Relaxed structures from a DFT study of interstitial Zn at the Ga core of the 30° Shockley partial in GaAs (F-43m)

They can include metastable forms and reference structures, such as a clean host or a free molecule. Learned potentials proposed many of the starting structures, and made any amorphous part.

The defect in the dipole's cell (As288Ga288Zn, charge -2), relaxed in r2SCAN:
577
Lattice="21.4436 -19.6645 0.9696 20.3312 19.6645 -0.8532 0 0 16.0337" pbc="T T T"
As 12.491 9.396 -0.36
Ga 28.726 10.241 -0.281
As 17.191 6.128 -0.19
As 24.151 6.126 -0.156
Ga 19.509 6.941 -0.155
Ga 26.456 6.947 -0.208
As 19.487 9.395 -0.163
As 26.428 9.396 -0.206
Ga 14.823 10.211 -0.233
Ga 21.804 10.213 -0.156
As 14.85 12.673 -0.2
As 21.81 12.667 -0.116
Ga 17.181 13.486 -0.126
Ga 24.124 13.491 -0.141
As 24.156 15.943 -0.063
Ga 15.153 0.39 0.034
As 17.243 15.942 -0.035
Ga 19.575 16.776 -0.009
As 12.891 -0.438 0.063
Ga 26.854 -2.864 0.231
Ga 12.95 -2.891 0.264
As 31.613 -3.683 0.416
Ga 10.729 -6.251 0.474
Ga 31.597 -6.149 0.54
As 10.715 -3.846 0.476
As 8.397 -6.994 0.608
Ga 6.13 -2.872 0.745
Ga 33.95 -2.816 0.82
As 6.213 -0.41 0.938
Ga 3.956 0.419 0.983
As 41.198 -0.425 1.118
Ga 38.92 0.415 1.182
As 4.224 2.874 1.217
As 34.196 -0.367 1.332
Ga 6.593 3.662 1.293
As 6.638 6.129 1.379
Ga 34.494 3.751 1.523
As 34.528 6.191 1.543
Ga 8.984 6.917 1.551
Ga 11.333 10.226 1.629
As 11.412 2.792 1.674
As 32.195 2.988 1.674
As 13.684 6.118 1.716
Ga 29.908 7.002 1.671
As 29.892 9.438 1.696
Ga 13.725 3.655 1.785
Ga 27.676 3.681 1.839
As 27.621 6.136 1.785
Ga 16.008 6.939 1.8
Ga 22.988 6.94 1.849
As 15.997 9.398 1.783
As 22.96 9.392 1.843
Ga 18.321 10.213 1.838
Ga 25.27 10.211 1.807
As 25.266 12.658 1.845
As 9.511 -0.612 1.949
As 30.074 -0.425 1.919
As 18.43 2.855 1.897
As 25.38 2.856 1.901
Ga 20.738 3.671 1.91
As 20.677 6.124 1.856
As 18.338 12.669 1.879
Ga 20.659 13.49 1.898
As 23.217 -0.42 2.039
Ga 11.7 0.357 2.046
Ga 18.573 0.404 2.042
Ga 25.515 0.403 1.998
As 20.709 15.944 1.984
Ga 23.029 16.78 1.966
As 16.286 -0.42 2.073
As 18.724 -16.784 2.22
Ga 21.04 -15.959 2.187
As 21.04 -3.686 2.184
Ga 16.398 -2.871 2.199
Ga 23.35 -2.871 2.186
As 21.105 -13.502 2.258
Ga 16.5 -12.664 2.317
Ga 23.428 -12.687 2.27
As 16.503 -10.216 2.336
As 23.447 -10.229 2.293
Ga 18.812 -9.403 2.292
Ga 25.773 -9.42 2.338
As 18.789 -6.952 2.27
As 25.761 -6.961 2.308
Ga 14.155 -6.15 2.338
Ga 21.099 -6.138 2.255
As 14.108 -3.702 2.274
As 28.045 -3.686 2.28
Ga 30.37 -2.845 2.328
Ga 28.088 -6.146 2.377
Ga 32.186 0.657 2.417
As 30.447 -10.269 2.482
Ga 11.88 -9.439 2.459
As 11.867 -7.006 2.479
Ga 9.553 -2.964 2.464
As 32.804 -6.971 2.561
Ga 7.239 -6.185 2.631
As 7.252 -3.752 2.701
Ga 35.135 -6.147 2.764
As 35.179 -3.684 2.825
Ga 37.536 -2.89 2.949
Ga 7.534 0.382 2.935
As 2.822 -0.421 2.978
Ga 0.546 0.418 3.04
As 37.798 -0.438 3.175
Ga 35.537 0.417 3.305
As 7.786 2.829 3.302
As 35.631 2.893 3.488
Ga 10.163 3.583 3.603
As 10.162 6.071 3.588
Ga 33.379 7 3.565
Ga 31.083 3.851 3.682
As 31.05 6.265 3.678
Ga 12.492 6.917 3.699
As 12.498 9.39 3.658
Ga 28.736 10.234 3.722
As 14.928 2.845 3.83
As 28.842 2.858 3.827
As 17.188 6.125 3.819
As 24.156 6.127 3.849
Ga 26.462 6.953 3.795
As 19.488 9.395 3.844
As 26.432 9.402 3.799
Ga 14.825 10.218 3.777
As 14.848 12.682 3.81
Ga 28.926 0.374 3.944
As 21.912 2.854 3.924
Ga 17.243 3.668 3.881
Ga 24.213 3.673 3.899
Ga 19.506 6.939 3.853
Ga 21.805 10.214 3.852
As 21.814 12.668 3.891
Ga 17.18 13.49 3.888
Ga 24.129 13.494 3.865
As 24.171 15.947 3.943
As 19.757 -0.417 4.049
As 26.636 -0.422 4.039
Ga 22.05 0.402 4.03
As 17.236 15.947 3.981
Ga 19.568 16.776 4.006
As 12.804 -0.442 4.108
Ga 15.092 0.394 4.055
As 22.183 -16.783 4.182
Ga 24.519 -15.96 4.196
Ga 17.591 -15.944 4.246
As 17.57 -3.689 4.205
As 24.528 -3.692 4.215
Ga 19.869 -2.868 4.175
Ga 26.844 -2.868 4.247
As 17.647 -13.49 4.305
As 24.586 -13.501 4.275
Ga 19.958 -12.676 4.271
Ga 26.923 -12.696 4.341
As 19.969 -10.222 4.294
Ga 15.347 -9.403 4.35
Ga 22.285 -9.409 4.293
As 15.324 -6.958 4.333
As 22.265 -6.955 4.27
Ga 17.626 -6.138 4.274
Ga 24.584 -6.145 4.295
Ga 12.94 -2.89 4.276
As 13.047 -10.232 4.44
As 26.95 -10.23 4.355
As 29.297 -6.939 4.408
As 31.662 -3.593 4.403
Ga 29.286 -9.416 4.459
Ga 10.697 -6.169 4.485
Ga 31.63 -6.079 4.508
As 10.661 -3.726 4.49
As 8.393 -6.991 4.614
Ga 6.159 -2.894 4.748
Ga 34.046 -2.845 4.847
As 6.31 -0.432 4.903
Ga 32.259 0.657 4.894
Ga 4.029 0.413 4.972
As 41.168 -0.424 5.148
Ga 38.885 0.412 5.219
As 4.24 2.873 5.22
As 34.376 -0.43 5.297
Ga 6.601 3.67 5.294
As 6.644 6.136 5.382
Ga 34.511 3.772 5.501
As 32.227 2.989 5.637
As 34.535 6.207 5.551
Ga 8.989 6.92 5.558
Ga 11.327 10.249 5.628
As 11.393 2.794 5.681
As 13.682 6.108 5.73
Ga 29.9 7.017 5.706
As 29.889 9.449 5.717
Ga 13.72 3.643 5.801
Ga 27.668 3.685 5.813
As 27.616 6.141 5.792
Ga 16.006 6.935 5.808
As 15.998 9.395 5.79
Ga 18.323 10.209 5.846
Ga 25.269 10.211 5.814
As 30.235 -0.357 5.929
As 18.433 2.856 5.904
As 25.373 2.858 5.907
Ga 20.74 3.671 5.917
As 20.678 6.125 5.863
Ga 22.989 6.94 5.853
As 22.96 9.391 5.851
As 18.343 12.665 5.885
As 25.263 12.657 5.855
Ga 20.664 13.489 5.905
Ga 18.584 0.404 6.033
Ga 25.482 0.404 6.026
As 20.718 15.943 5.987
Ga 23.037 16.781 5.97
As 16.301 -0.422 6.054
As 23.194 -0.421 6.058
Ga 11.588 0.36 6.086
As 18.721 -16.786 6.232
Ga 21.039 -15.957 6.2
As 21.037 -3.686 6.195
Ga 16.401 -2.873 6.2
Ga 23.346 -2.872 6.197
As 21.106 -13.5 6.268
Ga 16.507 -12.658 6.323
Ga 23.429 -12.681 6.28
As 16.505 -10.211 6.346
As 23.452 -10.223 6.301
Ga 18.813 -9.4 6.302
Ga 25.78 -9.411 6.347
As 18.788 -6.95 6.282
As 25.775 -6.95 6.314
Ga 14.158 -6.151 6.34
Ga 21.097 -6.138 6.266
As 14.112 -3.704 6.276
As 28.073 -3.66 6.284
Ga 30.401 -2.789 6.317
Ga 28.104 -6.123 6.382
As 30.45 -10.263 6.491
Ga 11.879 -9.437 6.452
As 11.868 -7.005 6.453
As 32.79 -6.937 6.555
Ga 7.237 -6.191 6.643
Ga 9.537 -2.97 6.558
As 7.239 -3.759 6.729
Ga 35.13 -6.149 6.78
As 35.175 -3.689 6.876
Ga 37.527 -2.877 6.964
As 9.572 -0.604 7.016
As 2.853 -0.419 6.96
Ga 0.577 0.417 7.027
Ga 7.396 0.396 6.967
As 37.705 -0.417 7.21
Ga 35.412 0.441 7.344
As 7.763 2.833 7.311
As 35.6 2.901 7.488
Ga 10.154 3.574 7.619
As 10.156 6.067 7.599
Ga 33.373 7 7.573
Ga 31.075 3.748 7.664
As 31.066 6.195 7.675
Ga 12.485 6.923 7.703
As 12.493 9.401 7.658
Ga 28.725 10.244 7.733
As 14.939 2.84 7.839
As 28.808 2.889 7.826
As 17.192 6.128 7.827
Ga 26.453 6.952 7.801
As 26.427 9.4 7.806
Ga 14.826 10.211 7.783
As 14.852 12.674 7.815
Ga 28.986 0.442 7.885
As 21.91 2.854 7.933
Ga 17.247 3.672 7.888
Ga 24.212 3.675 7.906
As 24.15 6.127 7.858
Ga 19.51 6.94 7.861
As 19.489 9.395 7.854
Ga 21.805 10.212 7.861
As 21.811 12.667 7.902
Ga 17.184 13.486 7.891
Ga 24.125 13.491 7.876
As 26.689 -0.408 8.019
Ga 22.024 0.401 8.044
As 17.248 15.942 7.978
As 24.158 15.943 7.955
Ga 19.58 16.776 8.008
As 12.892 -0.438 8.08
As 19.732 -0.417 8.063
Ga 15.154 0.389 8.051
As 22.193 -16.784 8.188
Ga 24.527 -15.96 8.2
As 17.561 -3.687 8.216
As 24.538 -3.684 8.22
Ga 19.861 -2.868 8.185
Ga 26.856 -2.857 8.246
Ga 17.58 -15.957 8.254
As 17.64 -13.499 8.314
As 24.59 -13.501 8.28
Ga 19.953 -12.681 8.28
Ga 26.927 -12.698 8.349
As 19.97 -10.225 8.302
Ga 22.286 -9.409 8.301
As 15.315 -6.958 8.343
As 22.271 -6.953 8.277
Ga 17.619 -6.137 8.284
Ga 24.591 -6.14 8.301
Ga 12.95 -2.891 8.281
As 13.034 -10.224 8.449
As 26.952 -10.231 8.364
Ga 15.34 -9.405 8.359
As 29.293 -6.937 8.418
As 31.639 -3.586 8.415
Ga 29.285 -9.413 8.467
Ga 10.729 -6.25 8.491
Ga 31.622 -6.071 8.52
As 10.715 -3.845 8.493
As 8.396 -6.992 8.624
Ga 6.131 -2.872 8.763
Ga 33.997 -2.814 8.872
As 6.216 -0.41 8.956
Ga 3.961 0.42 9.002
As 41.198 -0.425 9.134
Ga 38.918 0.412 9.193
As 4.227 2.876 9.235
As 34.166 -0.372 9.302
Ga 6.594 3.665 9.31
As 6.641 6.133 9.396
Ga 34.492 3.754 9.525
As 34.527 6.194 9.557
Ga 8.986 6.922 9.567
Ga 11.327 10.249 9.635
As 11.413 2.791 9.69
As 32.184 3.019 9.677
As 13.685 6.118 9.732
Ga 29.903 7.012 9.686
As 29.891 9.446 9.713
Ga 13.726 3.654 9.802
Ga 27.664 3.703 9.842
As 27.615 6.153 9.796
Ga 16.009 6.938 9.816
As 15.998 9.397 9.8
Ga 25.271 10.211 9.823
As 30.031 -0.401 9.943
As 18.431 2.855 9.915
As 25.375 2.86 9.914
Ga 20.738 3.671 9.926
As 20.678 6.124 9.873
Ga 22.989 6.94 9.865
As 22.961 9.392 9.861
Ga 18.323 10.212 9.855
As 18.338 12.668 9.897
As 25.267 12.657 9.862
Ga 20.66 13.489 9.916
As 9.513 -0.613 9.969
Ga 25.5 0.406 10.006
As 20.709 15.943 10.002
Ga 23.029 16.779 9.984
As 16.287 -0.42 10.09
As 23.205 -0.419 10.05
Ga 11.702 0.357 10.063
Ga 18.574 0.404 10.059
As 18.726 -16.788 10.235
Ga 21.042 -15.958 10.203
As 21.04 -3.686 10.2
Ga 16.398 -2.87 10.216
Ga 23.349 -2.87 10.201
As 21.107 -13.502 10.275
Ga 16.5 -12.664 10.332
Ga 23.429 -12.685 10.286
As 23.45 -10.227 10.309
Ga 18.812 -9.403 10.308
As 18.789 -6.952 10.287
As 25.767 -6.956 10.324
Ga 21.099 -6.138 10.271
As 14.108 -3.7 10.291
As 28.048 -3.677 10.296
Ga 30.366 -2.814 10.337
Ga 32.161 0.67 10.314
As 16.503 -10.216 10.352
Ga 25.776 -9.415 10.355
Ga 14.155 -6.148 10.355
Ga 28.093 -6.135 10.395
As 30.448 -10.262 10.498
Ga 11.879 -9.434 10.477
As 11.867 -7.003 10.497
Ga 9.553 -2.964 10.482
As 32.79 -6.937 10.561
Ga 7.24 -6.186 10.649
As 7.252 -3.753 10.719
Ga 35.132 -6.152 10.777
As 35.188 -3.692 10.856
Ga 37.544 -2.89 10.96
As 2.822 -0.421 10.995
Ga 7.535 0.382 10.953
Ga 0.545 0.417 11.056
As 37.772 -0.436 11.18
Ga 35.491 0.374 11.276
As 7.787 2.829 11.319
As 35.615 2.861 11.482
Ga 10.164 3.583 11.619
As 10.161 6.071 11.603
Ga 33.38 7 11.58
Ga 31.077 3.864 11.696
As 31.048 6.275 11.693
Ga 12.489 6.923 11.709
As 12.493 9.398 11.664
Ga 28.736 10.234 11.742
As 14.929 2.845 11.847
As 28.825 2.899 11.832
As 17.189 6.125 11.837
Ga 26.46 6.957 11.813
As 26.431 9.404 11.817
Ga 14.822 10.216 11.791
As 14.841 12.68 11.827
Ga 28.87 0.432 11.933
As 21.912 2.854 11.941
Ga 17.244 3.668 11.899
Ga 24.212 3.674 11.915
As 24.156 6.127 11.867
Ga 19.507 6.939 11.87
As 19.488 9.394 11.861
Ga 21.805 10.213 11.87
As 21.815 12.667 11.909
Ga 17.175 13.487 11.904
Ga 24.13 13.492 11.883
As 26.608 -0.419 12.049
Ga 22.049 0.402 12.048
As 17.23 15.943 11.998
As 24.171 15.946 11.961
Ga 19.563 16.775 12.021
As 12.805 -0.442 12.126
As 19.757 -0.417 12.067
Ga 15.093 0.394 12.073
As 22.183 -16.784 12.2
Ga 24.519 -15.96 12.213
As 17.571 -3.689 12.222
As 24.528 -3.69 12.23
Ga 19.869 -2.868 12.192
Ga 17.578 -15.959 12.255
As 17.64 -13.502 12.319
As 24.586 -13.502 12.292
Ga 19.952 -12.683 12.286
As 19.966 -10.226 12.31
Ga 22.283 -9.411 12.309
As 15.324 -6.958 12.35
As 22.265 -6.956 12.285
Ga 17.626 -6.138 12.291
Ga 24.584 -6.145 12.311
Ga 12.941 -2.889 12.294
Ga 26.843 -2.864 12.263
Ga 26.923 -12.696 12.358
As 26.95 -10.23 12.372
Ga 15.347 -9.403 12.366
As 29.295 -6.938 12.426
As 31.656 -3.588 12.419
As 13.048 -10.232 12.457
Ga 29.285 -9.415 12.478
Ga 10.697 -6.168 12.503
Ga 31.627 -6.077 12.533
As 10.662 -3.725 12.508
As 8.393 -6.991 12.633
Ga 6.159 -2.895 12.765
Ga 32.223 0.687 12.782
Ga 34.03 -2.851 12.867
As 6.309 -0.433 12.92
Ga 4.028 0.412 12.988
As 41.155 -0.424 13.158
Ga 38.87 0.415 13.226
As 4.239 2.871 13.237
As 34.328 -0.428 13.319
Ga 6.6 3.667 13.31
As 6.642 6.132 13.399
Ga 34.508 3.752 13.504
As 32.218 2.981 13.645
As 34.534 6.191 13.562
Ga 8.987 6.916 13.574
Ga 11.325 10.243 13.641
As 11.392 2.794 13.698
As 13.679 6.111 13.743
Ga 29.903 7.013 13.729
As 29.891 9.446 13.737
Ga 13.719 3.645 13.815
Ga 27.663 3.694 13.835
As 27.615 6.147 13.812
Ga 16.005 6.935 13.825
As 15.996 9.395 13.806
Ga 25.27 10.208 13.834
As 30.199 -0.353 13.912
As 18.434 2.856 13.922
As 25.371 2.859 13.926
Ga 20.741 3.671 13.935
As 20.679 6.124 13.881
Ga 22.99 6.939 13.872
As 22.96 9.391 13.869
Ga 18.321 10.209 13.863
As 18.34 12.665 13.901
As 25.263 12.655 13.874
Ga 20.661 13.489 13.921
Ga 25.477 0.405 14.047
As 20.714 15.943 14.004
Ga 23.034 16.781 13.986
As 16.303 -0.422 14.073
As 23.191 -0.422 14.078
Ga 11.588 0.36 14.102
Ga 18.586 0.404 14.052
As 18.713 -16.786 14.246
Ga 21.033 -15.959 14.214
As 21.037 -3.687 14.212
Ga 16.401 -2.873 14.217
Ga 23.346 -2.873 14.214
As 21.102 -13.502 14.284
Ga 16.504 -12.664 14.337
Ga 23.425 -12.684 14.295
As 23.448 -10.226 14.317
Ga 18.812 -9.404 14.318
As 18.787 -6.953 14.298
As 25.77 -6.954 14.331
Ga 21.097 -6.14 14.282
As 14.112 -3.704 14.293
As 28.068 -3.664 14.301
As 16.503 -10.216 14.362
Ga 25.776 -9.415 14.364
Ga 14.158 -6.152 14.358
Ga 28.097 -6.13 14.4
Ga 30.411 -2.815 14.355
As 30.447 -10.27 14.507
Ga 11.88 -9.439 14.47
As 11.869 -7.007 14.471
As 32.779 -6.949 14.581
Ga 9.537 -2.97 14.576
Ga 7.237 -6.192 14.662
As 7.239 -3.759 14.746
Ga 35.12 -6.158 14.799
As 35.168 -3.697 14.887
Ga 37.521 -2.885 14.984
As 9.572 -0.604 15.031
As 2.845 -0.418 14.973
Ga 0.567 0.416 15.039
Ga 7.394 0.395 14.984
As 37.712 -0.423 15.226
As 7.762 2.831 15.328
Zn 32.417 -0.905 15.379
Ga 35.433 0.451 15.372
As 35.596 2.909 15.508
Ga 10.153 3.573 15.636
As 10.155 6.064 15.616
Ga 33.375 6.989 15.588
Ga 31.082 3.726 15.693
As 31.07 6.178 15.695
Ga 12.484 6.92 15.719
As 28.809 2.883 15.843
Ga 28.985 0.438 15.913
As 14.937 2.841 15.854
Ga 17.246 3.673 15.905
Ga 24.214 3.674 15.927
As 26.691 -0.414 16.037
As 21.912 2.853 15.952
As 19.736 -0.418 16.083
Ga 22.029 0.4 16.066
As 22.186 -16.787 16.203
Ga 24.521 -15.966 16.216
As 17.562 -3.688 16.233
As 24.535 -3.687 16.238
Ga 19.862 -2.869 16.202
Ga 17.578 -15.954 16.272
As 17.638 -13.497 16.331
As 24.582 -13.509 16.296
Ga 19.952 -12.681 16.297
As 19.968 -10.225 16.319
Ga 22.285 -9.41 16.318
As 22.269 -6.955 16.293
Ga 17.619 -6.139 16.3
Ga 24.589 -6.143 16.319
Ga 26.918 -12.711 16.365
As 26.938 -10.248 16.381
Ga 15.34 -9.409 16.375
As 15.315 -6.961 16.36
As 29.266 -6.974 16.434
As 13.035 -10.233 16.465
Ga 29.268 -9.439 16.484
